Relaxed structures: Fm-3m Al(111) on Pnnm CrB4(001)

4 cells of Al(111) on 1 of CrB4(001), with [1-21] along [100]; the film is strained by −3.1% and −3.4% in the plane and +2.6% along its normal. The learned potential PET-MAD placed the film on the substrate, for up to three pairs of terminations. DFT then relaxed up to 6 Å on each side of the interface, with the rest of the substrate held and the rest of the film rigid, and the same atoms of each slab alone.

The interface (Al24B28Cr7), relaxed in r2SCAN+rVV10:
59
Lattice="4.7061 0 0 0 5.4516 0 0 0 35.84" pbc="T T F"
Cr 0.002 0 6.922
B 3.712 1.749 6.9
B 1.001 3.704 6.897
B 0.652 2.087 6.975
B 4.056 3.367 6.977
B 3.082 0.711 8.141
B 1.622 4.74 8.148
B 1.283 0.981 8.175
Cr 2.355 2.726 8.229
B 3.425 4.471 8.175
Cr 0.001 0.001 9.635
B 3.628 1.735 9.621
B 0.756 2.022 9.621
B 3.95 3.431 9.621
B 1.079 3.717 9.621
B 3.121 0.717 11.028
B 1.292 0.982 11.028
Cr 2.353 2.726 11.028
B 3.414 4.47 11.028
B 1.585 4.734 11.028
B 0.768 2.003 12.446
B 3.934 3.448 12.446
Cr 4.704 0 12.451
B 3.641 1.739 12.453
B 1.06 3.712 12.452
Cr 2.348 2.725 13.841
B 3.118 0.718 13.896
B 1.288 0.98 13.885
B 3.41 4.471 13.883
B 1.581 4.734 13.894
B 0.707 2.041 15.21
B 3.983 3.408 15.2
B 3.635 1.752 15.308
B 1.051 3.694 15.299
Cr 0 5.45 15.269
Al 2.358 0.006 16.683
Al 2.369 2.733 16.966
Al 0.044 1.353 17.405
Al 4.7 4.11 17.406
Al 1.942 1.367 19.427
Al 1.945 4.116 19.402
Al 4.26 0.015 19.744
Al 4.249 2.737 19.677
Al 1.096 0.017 21.998
Al 3.449 1.38 21.998
Al 1.096 2.743 21.998
Al 3.449 4.106 21.998
Al 2.665 0.017 24.355
Al 0.312 1.38 24.355
Al 2.665 2.743 24.355
Al 0.312 4.106 24.355
Al 4.24 0.012 26.716
Al 1.887 1.375 26.716
Al 4.24 2.738 26.716
Al 1.887 4.101 26.716
Al 1.103 0.009 29.089
Al 3.457 1.372 29.089
Al 1.103 2.735 29.089
Al 3.457 4.098 29.089

The strained slab of Fm-3m Al(111) alone (Al24), relaxed in r2SCAN+rVV10:
24
Lattice="4.7061 0 0 0 5.4516 0 0 0 25.6" pbc="T T F"
Al 2.559 0.02 6.893
Al 0.206 1.382 6.892
Al 2.559 2.746 6.893
Al 0.206 4.108 6.891
Al 4.138 0.018 9.259
Al 1.783 1.38 9.261
Al 4.137 2.744 9.258
Al 1.784 4.106 9.258
Al 1 0.019 11.618
Al 3.353 1.382 11.618
Al 1 2.745 11.618
Al 3.353 4.108 11.618
Al 2.568 0.019 13.975
Al 0.215 1.382 13.975
Al 2.568 2.745 13.975
Al 0.215 4.108 13.975
Al 4.143 0.014 16.335
Al 1.79 1.377 16.335
Al 4.143 2.74 16.335
Al 1.79 4.103 16.335
Al 1.007 0.011 18.709
Al 3.36 1.374 18.709
Al 1.007 2.737 18.709
Al 3.36 4.1 18.709
